Relaxed structures from a DFT study of TiBr adsorbed on Al-terminated γ-TiAl(110)

They can include metastable forms and reference structures, such as a clean host or a free molecule. Learned potentials proposed many of the starting structures, and made any amorphous part.

A slab (Al48BrTi37, net moment 0.7 μB), relaxed in rev-vdW-DF2 with the first 48 atoms held:
86
Lattice="12.1905 0 0 -4.0635 11.2331 0 0 0 25" pbc="T T F"
Al 0 1.404 6
Al 4.064 1.404 6
Al 8.127 1.404 6
Al 0 4.212 6
Al 4.064 4.212 6
Al 8.127 4.212 6
Al 0 7.021 6
Al 4.064 7.021 6
Al 8.127 7.021 6
Al 0 9.829 6
Al 4.064 9.829 6
Al 8.127 9.829 6
Ti 2.032 0 7.404
Ti 6.095 0 7.404
Ti 10.159 0 7.404
Ti 2.032 2.808 7.404
Ti 6.095 2.808 7.404
Ti 10.159 2.808 7.404
Ti -2.032 5.617 7.404
Ti 2.032 5.617 7.404
Ti 6.095 5.617 7.404
Ti -2.032 8.425 7.404
Ti 2.032 8.425 7.404
Ti 6.095 8.425 7.404
Al 0 1.404 8.808
Al 4.064 1.404 8.808
Al 8.127 1.404 8.808
Al 0 4.212 8.808
Al 4.064 4.212 8.808
Al 8.127 4.212 8.808
Al 0 7.021 8.808
Al 4.064 7.021 8.808
Al 8.127 7.021 8.808
Al 0 9.829 8.808
Al 4.064 9.829 8.808
Al 8.127 9.829 8.808
Ti 2.032 0 10.212
Ti 6.095 0 10.212
Ti 10.159 0 10.212
Ti 2.032 2.808 10.212
Ti 6.095 2.808 10.212
Ti 10.159 2.808 10.212
Ti -2.032 5.617 10.212
Ti 2.032 5.617 10.212
Ti 6.095 5.617 10.212
Ti -2.032 8.425 10.212
Ti 2.032 8.425 10.212
Ti 6.095 8.425 10.212
Al -0.006 1.391 11.641
Al 4.067 1.419 11.632
Al 8.129 1.399 11.641
Al -0.004 4.197 11.632
Al 4.07 4.225 11.641
Al 8.125 4.217 11.641
Al -0.001 7.004 11.614
Al 4.043 7.009 11.638
Al 8.149 7.009 11.638
Al 0.001 9.845 11.614
Al 4.042 9.84 11.638
Al 8.147 9.839 11.638
Ti 6.095 8.424 12.928
Ti 2.05 0.002 13.043
Ti 6.081 0.005 13.042
Ti 2.032 2.808 13.049
Ti 10.156 2.783 13.05
Ti -2.018 5.61 13.042
Ti 2.014 5.613 13.043
Ti -1.953 8.425 13.012
Ti 1.953 8.424 13.011
Ti 6.098 2.832 13.05
Ti 6.099 5.66 13.107
Ti 6.091 11.188 13.107
Al 0.012 1.391 14.372
Al 4.068 1.417 14.365
Al 8.108 1.399 14.374
Al -0.005 4.197 14.365
Al 4.052 4.224 14.372
Al 8.146 4.216 14.374
Al -0.003 7.007 14.369
Al 3.977 7.033 14.396
Al 8.216 7.033 14.397
Al 0.003 9.841 14.369
Al 3.976 9.815 14.399
Al 8.212 9.815 14.397
Ti 6.095 8.418 15.534
Br 6.097 8.375 17.918

A slab (Al48BrTi37, net moment 0.6 μB), relaxed in rev-vdW-DF2 with the first 48 atoms held:
86
Lattice="12.1905 0 0 -4.0635 11.2331 0 0 0 25" pbc="T T F"
Al 0 1.404 6
Al 4.064 1.404 6
Al 8.127 1.404 6
Al 0 4.212 6
Al 4.064 4.212 6
Al 8.127 4.212 6
Al 0 7.021 6
Al 4.064 7.021 6
Al 8.127 7.021 6
Al 0 9.829 6
Al 4.064 9.829 6
Al 8.127 9.829 6
Ti 2.032 0 7.404
Ti 6.095 0 7.404
Ti 10.159 0 7.404
Ti 2.032 2.808 7.404
Ti 6.095 2.808 7.404
Ti 10.159 2.808 7.404
Ti -2.032 5.617 7.404
Ti 2.032 5.617 7.404
Ti 6.095 5.617 7.404
Ti -2.032 8.425 7.404
Ti 2.032 8.425 7.404
Ti 6.095 8.425 7.404
Al 0 1.404 8.808
Al 4.064 1.404 8.808
Al 8.127 1.404 8.808
Al 0 4.212 8.808
Al 4.064 4.212 8.808
Al 8.127 4.212 8.808
Al 0 7.021 8.808
Al 4.064 7.021 8.808
Al 8.127 7.021 8.808
Al 0 9.829 8.808
Al 4.064 9.829 8.808
Al 8.127 9.829 8.808
Ti 2.032 0 10.212
Ti 6.095 0 10.212
Ti 10.159 0 10.212
Ti 2.032 2.808 10.212
Ti 6.095 2.808 10.212
Ti 10.159 2.808 10.212
Ti -2.032 5.617 10.212
Ti 2.032 5.617 10.212
Ti 6.095 5.617 10.212
Ti -2.032 8.425 10.212
Ti 2.032 8.425 10.212
Ti 6.095 8.425 10.212
Al -0.003 1.383 11.625
Al 4.071 1.408 11.64
Al 8.128 1.423 11.641
Al 0.012 4.198 11.609
Al 4.041 4.184 11.62
Al 0.015 7.04 11.615
Al 4.035 7.044 11.608
Al 0.006 9.839 11.635
Al 4.065 9.837 11.634
Al 8.121 9.804 11.641
Al 8.141 4.222 11.661
Al 8.134 7.011 11.658
Ti 6.108 0.033 13.045
Ti 2.002 2.78 13.027
Ti 10.201 2.815 13.032
Ti -1.894 5.618 13.028
Ti 2.009 5.621 12.995
Ti 5.96 5.629 13.003
Ti 2.048 8.443 13.044
Ti -2.043 11.212 13.047
Ti 6.101 11.208 13.047
Ti 6.097 2.862 13.12
Ti -2.009 8.403 13.055
Ti 6.065 8.385 13.093
Al 0.001 1.381 14.363
Al 4.044 1.396 14.36
Al 8.157 1.417 14.366
Al 0.033 4.201 14.368
Al 3.95 4.177 14.375
Al 8.245 4.225 14.403
Al 0.048 7.035 14.375
Al 8.194 6.972 14.388
Al 0.017 9.838 14.36
Al 4.049 9.847 14.364
Al 8.13 9.794 14.369
Al 3.949 7.033 14.46
Ti 6.088 5.553 15.499
Br 4.623 6.777 17.109
